Relaxed crystal structures

Cd5Se4S (P3m1), relaxed in r2SCAN+rVV10:
{"group": "P3m1", "cell": {"a": 4.281, "c": 34.916}, "sites": [["Cd", "1a", 0, 0, 0], ["Cd", "1a", 0, 0, 0.1952], ["Cd", "1a", 0, 0, 0.3902], ["Cd", "1a", 0, 0, 0.5934], ["Cd", "1a", 0, 0, 0.7966], ["Cd", "1b", "1/3", "2/3", 0.0934], ["Cd", "1b", "1/3", "2/3", 0.2885], ["Cd", "1b", "1/3", "2/3", 0.4918], ["Cd", "1b", "1/3", "2/3", 0.695], ["Cd", "1b", "1/3", "2/3", 0.8983], ["Se", "1a", 0, 0, 0.1193], ["Se", "1a", 0, 0, 0.3145], ["Se", "1a", 0, 0, 0.5177], ["Se", "1a", 0, 0, 0.7209], ["Se", "1a", 0, 0, 0.9241], ["Se", "1b", "1/3", "2/3", 0.4161], ["Se", "1b", "1/3", "2/3", 0.6193], ["Se", "1b", "1/3", "2/3", 0.8225], ["S", "1b", "1/3", "2/3", 0.0207], ["S", "1b", "1/3", "2/3", 0.2159]]}

CdInPSe (R3m), relaxed in r2SCAN+rVV10:
{"group": "R3m", "cell": {"a": 4.211, "c": 20.953}, "sites": [["Cd", "3a", 0, 0, 0], ["In", "3a", 0, 0, 0.4903], ["P", "3a", 0, 0, 0.1207], ["Se", "3a", 0, 0, 0.6165]]}

CdInPSe (Pmn21), relaxed in r2SCAN+rVV10:
{"group": "Pmn2_1", "cell": {"a": 4.2, "b": 8.509, "c": 6.01}, "sites": [["Cd", "2a", 0, 0.1416, 0], ["In", "2a", 0, 0.6108, 0.0111], ["P", "2a", 0, 0.3783, 0.7476], ["Se", "2a", 0, 0.8726, 0.7715]]}
